Relaxed structures from a DFT study of one added water molecule (whole or as two hydroxyls) in amorphous InGaZnO4 (cooled at 3 K/ps)

They can include metastable forms and reference structures, such as a clean host or a free molecule. Learned potentials proposed many of the starting structures, and made any amorphous part.

A periodic cell (Ga24H2In24O97Zn24), relaxed in r2SCAN:
171
Lattice="12.9457 0 0 0 12.9457 0 0 0 12.9457" pbc="T T T"
Zn 3.487 4.946 0.028
Zn 3.354 7.973 0.049
O 2.271 6.357 0.099
In 11.176 8.403 0.114
Zn 1.033 2.449 0.208
O 5.529 1.273 0.253
O 5.232 7.838 0.357
O 12.411 6.643 0.529
O 5.171 4.396 0.837
O 9.506 7.447 0.82
In 2.436 10.541 0.837
Ga 9.868 0.604 0.894
Ga 12.006 4.825 0.955
Zn 12.455 11.492 1.015
Ga 5.138 12.481 1.03
Zn 7.222 1.754 1.365
In 6.385 5.962 1.425
O 12.293 9.553 1.396
In 4.293 2.533 1.545
O 7.66 10.11 1.467
Ga 9.426 3.741 1.572
Zn 5.825 9.287 1.642
O 4.468 10.798 1.696
O 10.913 12.372 1.784
In 1.162 6.847 1.943
Ga 8.666 8.638 1.902
O 0.997 1.896 2.033
O 2.426 8.646 1.98
O 1.264 11.739 2.042
O 8.004 4.731 2.13
O 0.583 4.859 2.148
O 9.135 1.908 2.15
O 6.64 12.787 2.297
O 4.068 0.544 2.371
O 10.973 4.241 2.4
O 7.158 7.667 2.372
H 7.217 12.007 2.352
Zn 2.126 0.488 2.652
O 6.127 2.444 2.938
Ga 1.208 3.408 3.033
O 3.101 3.482 3.098
O 2.982 6.3 3.082
Ga 11.892 9.177 3.127
O 9.953 9.058 3.239
O 12.811 7.628 3.449
O 5.683 5.595 3.538
H 8.954 6.415 3.637
Ga 3.242 8.076 3.562
O 4.942 8.769 3.557
Zn 11.064 12.148 3.632
Zn 4.581 10.718 3.719
Ga 3.929 4.95 3.847
Ga 5.717 0.783 3.869
In 7.229 4.051 3.902
Zn 1.111 11.299 4
O 12.247 10.681 4.108
Zn 9.302 1.595 4.273
Zn 11.306 4.228 4.32
In 6.52 7.545 4.369
O 8.556 6.504 4.514
O 1.529 0.234 4.608
O 0.125 3.311 4.554
O 2.88 10.785 4.74
O 9.373 3.493 4.769
O 5.516 12.014 4.755
O 11.084 0.705 4.936
Ga 9.273 9.69 4.855
O 7.468 0.996 4.979
O 9.405 11.536 4.95
O 4.383 1.432 5.061
O 2.37 7.916 5.146
O 7.468 9.414 5.065
O 11.395 5.925 5.395
In 0.388 7.03 5.365
O 4.021 4.487 5.638
Zn 7.334 11.987 5.581
In 0.33 1.593 5.652
In 3.334 12.681 5.834
O 6.926 4.083 5.884
Ga 9.83 6.767 5.903
Ga 3.84 2.746 6.229
O 9.98 8.593 6.164
Ga 10.447 12.437 6.26
Zn 6.768 2.148 6.411
O 6.12 7.269 6.355
In 2.134 9.569 6.416
O 0.217 8.749 6.512
Ga 9.158 3.873 6.614
O 2.243 2.021 6.779
In 5.565 5.331 6.909
O 0.823 5.705 6.929
O 8.995 5.665 7.123
In 7.092 9.082 7.125
O 11.486 11.199 7.093
O 10.962 3.637 7.173
O 1.897 11.528 7.171
Zn 11.917 5.285 7.395
O 7.694 11.361 7.376
O 5.199 2.538 7.524
O 9.887 0.581 7.592
O 8.211 2.659 7.638
O 12.806 1.118 7.677
In 11.514 9.131 7.652
O 4.4 12.773 7.735
O 3.009 8.452 7.961
O 5.501 9.871 8.139
Zn 11.06 2.042 8.235
In 2.085 6.564 8.249
O 11.31 7.023 8.166
O 3.887 5.565 8.272
In 0.032 11.961 8.335
Zn 6.066 11.712 8.383
O 7.943 8.138 8.732
Zn 3.077 11.753 8.747
In 1.593 1.827 8.799
O 6.47 5.297 8.863
Ga 4.954 1.397 9.016
In 8.386 6.083 9.086
Ga 4.348 8.909 9.132
In 9.234 12.47 9.212
O 0.204 10.062 9.296
Ga 7.706 2.865 9.352
O 10.424 9.351 9.454
O 1.568 12.696 9.632
O 3.387 1.758 9.822
Ga 4.907 5.733 9.763
O 1.36 3.613 9.868
O 11.306 12.401 9.923
Ga 11.22 7.164 9.984
O 3.541 10.347 10.033
O 5.706 12.825 9.967
O 11.383 2.616 10.127
O 8.719 4.21 10.091
O 1.892 7.305 10.145
Ga 8.68 9.171 10.079
O 8.569 1.316 10.221
O 6.127 2.499 10.208
O 5.06 7.567 10.294
Zn 1.68 9.301 10.349
O 8.263 11.037 10.269
O 12.271 5.627 10.383
Ga 12.667 3.844 10.669
O 9.51 6.961 10.665
In 11.672 10.466 10.83
Zn 3.078 3.221 10.968
Zn 11.829 0.848 11.193
O 4.47 4.69 11.177
O 12.187 8.226 11.217
Zn 4.561 11.578 11.194
In 9.632 2.93 11.496
Ga 1.511 12.625 11.52
In 6.882 0.828 11.565
O 7.552 8.908 11.575
O 0.713 1.307 11.65
In 0.691 6.635 11.667
Ga 6.266 7.666 11.747
Zn 6.229 3.956 11.985
O 0.126 11.502 12.115
O 7.032 6.005 12.245
O 2.116 9.187 12.247
O 10.158 10.111 12.276
Zn 9.026 6.115 12.373
O 3.055 12.137 12.397
O 12.913 3.976 12.506
In 8.096 10.856 12.469
O 6.01 11.68 12.45
O 10.781 1.603 12.641
O 7.729 2.809 12.619
O 2.907 3.062 12.921
O 10.083 4.526 12.918
O 8.399 12.904 12.94

A periodic cell (Ga24H2In24O97Zn24), relaxed in HSE06:
171
Lattice="12.9457 0 0 0 12.9457 0 0 0 12.9457" pbc="T T T"
Zn 3.492 4.943 0.008
O 2.266 6.352 0.103
Zn 3.347 7.968 0.081
In 11.177 8.416 0.114
O 5.529 1.272 0.25
Zn 1.047 2.445 0.213
O 5.235 7.854 0.346
O 12.424 6.649 0.535
O 5.174 4.405 0.834
O 9.512 7.465 0.801
In 2.442 10.546 0.838
Ga 9.853 0.602 0.89
Ga 12.018 4.834 0.964
Zn 12.451 11.489 1.025
Ga 5.154 12.484 1.032
Zn 7.216 1.77 1.362
In 6.399 5.951 1.427
O 12.274 9.552 1.403
O 7.66 10.088 1.438
In 4.296 2.538 1.536
Ga 9.435 3.747 1.586
Zn 5.823 9.289 1.631
O 4.465 10.806 1.691
O 10.914 12.394 1.787
Ga 8.665 8.63 1.903
O 1.024 1.9 2.039
In 1.163 6.841 1.956
O 2.427 8.636 1.983
O 1.277 11.731 2.045
O 9.13 1.918 2.138
O 7.998 4.713 2.146
O 0.584 4.862 2.163
H 7.222 12.019 2.34
O 6.642 12.791 2.294
O 4.078 0.558 2.361
O 10.976 4.262 2.402
O 7.165 7.65 2.367
Zn 2.134 0.483 2.661
O 6.119 2.448 2.939
Ga 1.22 3.409 3.034
O 3.11 3.495 3.082
O 2.967 6.303 3.113
Ga 11.885 9.172 3.13
O 9.948 9.057 3.236
O 5.679 5.594 3.528
O 12.817 7.635 3.457
O 4.94 8.764 3.549
H 8.948 6.394 3.641
Ga 3.239 8.077 3.568
Zn 11.044 12.138 3.637
Zn 4.566 10.711 3.712
Ga 5.697 0.79 3.863
In 7.21 4.047 3.907
Ga 3.929 4.952 3.85
Zn 1.109 11.305 4.004
O 12.246 10.679 4.097
Zn 9.296 1.596 4.286
Zn 11.323 4.228 4.319
In 6.519 7.54 4.355
O 0.134 3.285 4.549
O 8.561 6.51 4.514
O 1.542 0.232 4.626
O 5.5 12.021 4.734
O 9.374 3.493 4.782
O 2.878 10.784 4.756
O 11.048 0.688 4.944
Ga 9.273 9.672 4.861
O 7.452 0.999 4.973
O 9.404 11.513 4.964
O 4.357 1.422 5.058
O 2.354 7.948 5.142
O 7.477 9.372 5.059
O 11.408 5.927 5.396
In 0.386 7.062 5.375
O 4.021 4.479 5.637
Zn 7.32 11.989 5.56
In 0.374 1.6 5.667
In 3.354 12.657 5.831
O 6.894 4.096 5.874
Ga 9.838 6.76 5.89
O 10.018 8.578 6.145
Ga 3.843 2.74 6.231
O 6.093 7.271 6.327
Ga 10.438 12.424 6.273
Zn 6.781 2.169 6.407
In 2.128 9.573 6.428
O 0.217 8.76 6.536
Ga 9.202 3.87 6.623
O 2.234 2.062 6.794
In 5.549 5.35 6.896
O 0.838 5.743 6.928
O 9.024 5.659 7.123
In 7.057 9.081 7.108
O 11.488 11.198 7.109
O 10.991 3.638 7.184
O 1.892 11.522 7.172
O 7.641 11.309 7.325
Zn 11.935 5.3 7.388
O 5.2 2.506 7.512
O 9.89 0.559 7.62
O 8.225 2.673 7.629
O 12.821 1.109 7.669
In 11.506 9.129 7.661
O 4.394 12.754 7.726
O 3.012 8.458 7.958
Zn 11.083 2.037 8.237
In 2.092 6.585 8.25
O 11.337 7.03 8.187
O 5.504 9.844 8.173
O 3.884 5.582 8.27
In 0.037 11.954 8.336
Zn 6.066 11.691 8.387
O 7.969 8.14 8.684
Zn 3.066 11.754 8.748
In 1.596 1.823 8.798
O 6.463 5.332 8.839
Ga 4.957 1.381 9.007
In 8.381 6.083 9.066
Ga 4.334 8.904 9.149
Ga 7.717 2.847 9.345
O 0.199 10.079 9.319
In 9.284 12.499 9.274
O 10.42 9.37 9.451
O 1.557 12.704 9.631
O 3.391 1.749 9.801
Ga 4.909 5.739 9.754
O 1.349 3.576 9.887
O 11.324 12.411 9.946
Ga 11.227 7.138 9.997
Ga 8.666 9.194 10.027
O 3.534 10.348 10.035
O 5.705 12.818 9.964
O 11.376 2.632 10.138
O 8.696 4.206 10.087
O 1.881 7.319 10.139
O 8.57 1.32 10.232
O 6.133 2.477 10.18
O 5.057 7.563 10.301
O 8.273 11.055 10.25
O 12.3 5.628 10.42
Zn 1.681 9.317 10.366
O 9.513 6.923 10.637
Ga 12.67 3.842 10.695
In 11.666 10.468 10.832
Zn 3.091 3.2 10.96
Zn 11.83 0.876 11.209
O 4.478 4.684 11.159
O 12.168 8.222 11.225
Zn 4.555 11.587 11.201
In 9.616 2.946 11.502
O 7.55 8.917 11.525
Ga 1.493 12.606 11.518
In 6.875 0.831 11.563
O 0.712 1.286 11.677
In 0.7 6.674 11.677
Ga 6.269 7.676 11.747
Zn 6.229 3.965 11.982
O 0.118 11.486 12.12
O 7.031 6.023 12.259
O 2.122 9.191 12.265
O 10.164 10.123 12.278
Zn 9.028 6.124 12.363
O 3.038 12.125 12.389
O 12.887 3.947 12.531
In 8.099 10.848 12.453
O 6.012 11.681 12.451
O 10.742 1.606 12.632
O 7.709 2.799 12.597
O 2.921 3.062 12.914
O 10.06 4.522 12.925
O 8.395 12.891 12.926

A periodic cell (Ga24H2In24O97Zn24), relaxed in r2SCAN:
171
Lattice="12.9457 0 0 0 12.9457 0 0 0 12.9457" pbc="T T T"
Zn 3.456 4.862 0.045
Zn 3.343 7.925 0.029
O 2.273 6.299 0.097
In 11.143 8.371 0.131
O 5.476 1.187 0.241
O 8.301 12.816 0.154
Zn 0.999 2.364 0.251
O 5.203 7.774 0.329
O 12.436 6.631 0.531
O 5.159 4.287 0.8
O 9.489 7.379 0.805
In 2.366 10.461 0.82
Ga 9.811 0.59 0.962
Ga 12.052 4.828 0.968
Zn 12.395 11.456 1.008
Ga 5.021 12.407 0.951
H 7.443 12.682 1.252
Zn 7.125 2.377 1.393
In 6.321 5.874 1.423
O 12.273 9.519 1.398
In 4.225 2.41 1.546
O 7.642 9.993 1.453
Ga 9.501 3.744 1.607
Zn 5.786 9.209 1.629
O 4.421 10.712 1.639
O 10.901 12.372 1.818
Ga 8.64 8.509 1.945
In 1.183 6.81 1.959
O 2.431 8.588 1.97
O 1.215 11.669 2.035
O 0.968 1.857 2.081
O 7.87 4.447 2.06
O 6.776 12.474 2.067
O 9.139 1.93 2.168
O 0.61 4.827 2.162
O 3.99 0.402 2.329
O 7.088 7.595 2.324
H 7.064 11.557 2.28
O 10.99 4.325 2.427
Zn 2.066 0.412 2.655
O 5.983 2.318 2.895
Ga 1.226 3.377 3.06
O 3.104 3.433 3.094
O 3.019 6.247 3.08
Ga 11.858 9.132 3.122
O 9.927 9.037 3.234
O 12.78 7.582 3.431
O 5.696 5.598 3.532
Ga 3.273 8.021 3.548
O 4.934 8.787 3.563
Zn 4.524 10.749 3.677
Zn 11.049 12.114 3.663
Ga 3.982 4.881 3.835
Ga 5.707 0.796 3.901
Zn 1.071 11.25 3.995
In 7.628 4.606 4.113
O 12.216 10.623 4.123
Zn 9.235 1.639 4.253
Zn 11.368 4.283 4.329
In 6.523 7.579 4.371
O 8.432 6.521 4.517
O 5.697 11.98 4.525
O 1.388 0.204 4.6
O 0.129 3.311 4.57
O 2.874 10.849 4.758
O 9.454 3.523 4.854
Ga 9.285 9.654 4.872
O 11.062 0.703 4.956
O 7.478 1.004 4.968
O 9.418 11.507 4.955
O 4.318 1.344 5.052
O 2.325 7.943 5.09
O 7.47 9.43 5.088
O 11.365 5.925 5.427
In 0.355 7.034 5.352
Zn 7.374 11.958 5.532
In 0.192 1.569 5.639
O 3.939 4.453 5.636
Ga 9.721 6.719 5.8
O 6.786 4.098 5.854
In 3.126 12.749 5.894
Ga 3.83 2.707 6.202
O 9.989 8.532 6.154
Zn 6.777 2.211 6.342
O 5.995 7.304 6.35
Ga 10.428 12.422 6.276
In 2.123 9.568 6.386
O 0.227 8.709 6.565
O 2.239 1.911 6.749
Ga 9.343 3.796 6.733
In 5.482 5.349 6.892
O 0.828 5.684 6.877
In 7.042 9.052 7.118
O 11.453 11.161 7.092
O 11.111 3.558 7.243
O 9.085 5.587 7.156
O 1.825 11.497 7.191
Zn 11.923 5.303 7.392
O 7.689 11.395 7.376
O 5.188 2.482 7.487
O 9.889 0.565 7.62
O 8.214 2.649 7.611
O 12.798 1.063 7.685
In 11.487 9.08 7.669
O 4.345 12.726 7.717
O 3.045 8.445 7.893
In 2.047 6.602 8.189
O 11.382 7.001 8.236
O 5.534 9.864 8.224
Zn 11.098 1.956 8.326
O 3.816 5.543 8.257
Zn 6.041 11.727 8.346
In 12.927 11.919 8.356
O 7.933 8.082 8.686
In 1.577 1.78 8.779
Zn 3.04 11.723 8.751
O 6.406 5.307 8.852
Ga 4.93 1.373 8.989
In 8.342 6.026 9.065
Ga 4.327 8.881 9.126
In 9.183 12.4 9.185
Ga 7.696 2.777 9.332
O 0.156 10.03 9.308
O 10.351 9.405 9.421
O 1.536 12.657 9.647
Ga 4.833 5.716 9.744
O 3.365 1.724 9.803
O 1.32 3.53 9.89
O 11.264 12.373 9.933
Ga 11.215 7.049 10.034
Ga 8.626 9.142 10.023
O 3.486 10.301 10.029
O 5.671 12.81 9.953
O 8.691 4.144 10.057
O 1.877 7.33 10.088
O 8.519 1.239 10.234
O 6.094 2.484 10.169
O 11.362 2.584 10.181
O 5.012 7.538 10.294
Zn 1.651 9.313 10.333
O 8.206 10.999 10.284
O 12.31 5.592 10.493
O 9.487 6.876 10.642
Ga 12.661 3.802 10.73
In 11.618 10.429 10.832
Zn 3.03 3.164 10.971
Zn 4.552 11.529 11.144
Zn 11.789 0.796 11.225
O 4.394 4.663 11.152
O 12.115 8.209 11.219
In 9.598 2.902 11.495
O 7.546 8.82 11.54
Ga 1.483 12.561 11.529
In 6.826 0.8 11.592
O 0.665 1.222 11.707
In 0.728 6.738 11.675
Ga 6.24 7.601 11.73
Zn 6.161 3.943 11.862
O 0.116 11.416 12.122
O 6.993 5.937 12.228
O 2.015 9.068 12.247
O 10.141 10.104 12.318
Zn 8.984 6.07 12.36
O 5.99 11.605 12.403
O 3.04 12.049 12.389
O 7.641 2.77 12.52
In 8.066 10.751 12.455
O 10.669 1.517 12.627
O 12.84 3.845 12.569
O 2.863 2.988 12.921
O 10.042 4.48 12.917

A periodic cell (Ga24H2In24O97Zn24), relaxed in HSE06:
171
Lattice="12.9457 0 0 0 12.9457 0 0 0 12.9457" pbc="T T T"
Zn 3.464 4.86 0.031
O 2.262 6.29 0.1
Zn 3.329 7.916 0.054
In 11.144 8.373 0.127
O 8.315 12.8 0.121
O 5.501 1.19 0.244
Zn 1.011 2.376 0.246
O 5.199 7.787 0.324
O 12.443 6.63 0.542
O 5.162 4.296 0.806
O 9.492 7.393 0.791
In 2.392 10.471 0.826
Ga 9.805 0.584 0.952
Ga 12.059 4.831 0.98
Zn 12.392 11.444 1.015
Ga 5.041 12.412 0.959
H 7.447 12.655 1.228
Zn 7.126 2.343 1.393
In 6.34 5.858 1.436
O 12.243 9.512 1.403
O 7.64 9.975 1.427
In 4.227 2.406 1.542
Ga 9.495 3.741 1.605
Zn 5.781 9.204 1.627
O 4.424 10.719 1.64
O 10.902 12.387 1.819
Ga 8.64 8.504 1.941
In 1.185 6.805 1.971
O 2.433 8.579 1.974
O 1.221 11.65 2.034
O 6.802 12.442 2.034
O 0.979 1.871 2.078
O 7.875 4.441 2.092
O 9.133 1.927 2.158
O 0.604 4.833 2.185
H 7.082 11.522 2.224
O 3.963 0.408 2.278
O 7.097 7.581 2.329
O 10.986 4.319 2.419
Zn 2.049 0.407 2.641
O 5.967 2.292 2.885
Ga 1.234 3.378 3.064
O 3.11 3.446 3.082
O 3.008 6.251 3.115
Ga 11.85 9.124 3.125
O 9.92 9.031 3.234
O 12.792 7.59 3.441
O 5.699 5.6 3.535
Ga 3.272 8.024 3.554
O 4.934 8.787 3.561
Zn 4.518 10.754 3.686
Zn 11.036 12.105 3.664
Ga 3.987 4.882 3.84
Ga 5.717 0.811 3.937
Zn 1.071 11.249 3.995
In 7.644 4.632 4.134
O 12.214 10.619 4.111
Zn 9.233 1.651 4.254
Zn 11.384 4.294 4.319
In 6.524 7.584 4.366
O 8.435 6.53 4.536
O 5.725 11.984 4.48
O 1.376 0.203 4.603
O 0.132 3.289 4.568
O 2.876 10.863 4.782
O 9.455 3.531 4.864
Ga 9.287 9.643 4.876
O 11.052 0.691 4.969
O 7.475 1.018 4.978
O 9.423 11.494 4.965
O 4.298 1.323 5.053
O 2.319 7.979 5.089
O 7.48 9.404 5.092
O 11.381 5.932 5.423
In 0.362 7.069 5.363
Zn 7.378 11.951 5.514
In 0.183 1.556 5.631
O 3.953 4.436 5.636
Ga 9.738 6.723 5.803
O 6.781 4.122 5.855
In 3.095 12.755 5.908
O 10.02 8.53 6.141
Ga 3.836 2.692 6.205
O 5.982 7.311 6.33
Ga 10.422 12.413 6.289
Zn 6.802 2.241 6.354
In 2.123 9.575 6.402
O 0.224 8.74 6.562
O 2.239 1.909 6.749
Ga 9.37 3.807 6.74
In 5.475 5.371 6.882
O 0.846 5.727 6.878
In 7.022 9.059 7.113
O 11.447 11.163 7.116
O 9.112 5.593 7.162
O 1.807 11.495 7.196
O 11.128 3.567 7.253
O 7.646 11.356 7.342
Zn 11.945 5.315 7.384
O 5.195 2.45 7.478
O 9.883 0.549 7.637
O 8.236 2.671 7.619
O 12.801 1.06 7.672
In 11.489 9.082 7.671
O 4.325 12.712 7.712
O 3.029 8.451 7.909
In 2.056 6.61 8.207
O 11.415 7.011 8.241
O 5.524 9.84 8.232
Zn 11.107 1.958 8.324
O 3.822 5.562 8.256
Zn 6.02 11.709 8.333
In 12.922 11.918 8.365
O 7.953 8.087 8.652
In 1.575 1.778 8.766
O 6.406 5.332 8.832
Zn 3.019 11.723 8.756
Ga 4.929 1.359 8.984
In 8.339 6.029 9.051
Ga 4.316 8.879 9.139
In 9.209 12.426 9.229
Ga 7.697 2.775 9.335
O 0.153 10.046 9.331
O 10.367 9.376 9.431
O 1.518 12.673 9.646
Ga 4.843 5.72 9.74
O 3.362 1.728 9.774
O 1.302 3.502 9.892
O 11.264 12.376 9.947
O 5.67 12.806 9.944
Ga 11.22 7.052 10.032
Ga 8.628 9.144 9.996
O 3.483 10.304 10.027
O 8.669 4.148 10.066
O 1.861 7.324 10.101
O 8.512 1.243 10.241
O 6.096 2.468 10.156
O 11.348 2.593 10.188
O 5.013 7.535 10.298
O 8.233 10.999 10.266
Zn 1.647 9.311 10.356
O 12.314 5.59 10.5
O 9.49 6.854 10.618
Ga 12.653 3.799 10.737
In 11.61 10.427 10.833
Zn 3.035 3.153 10.958
O 4.403 4.658 11.139
Zn 11.783 0.811 11.24
O 12.116 8.195 11.232
Zn 4.541 11.54 11.152
In 9.584 2.913 11.499
O 7.537 8.827 11.504
Ga 1.46 12.553 11.528
In 6.822 0.799 11.586
O 0.658 1.212 11.728
In 0.718 6.725 11.683
Ga 6.237 7.609 11.738
Zn 6.164 3.948 11.876
O 0.086 11.423 12.119
O 6.99 5.953 12.249
Zn 8.985 6.077 12.349
O 2.035 9.092 12.265
O 10.138 10.094 12.305
In 8.068 10.742 12.436
O 5.99 11.611 12.399
O 3.017 12.046 12.375
O 7.639 2.77 12.52
O 10.645 1.528 12.624
O 12.834 3.852 12.575
O 2.879 2.988 12.911
O 10.023 4.476 12.919
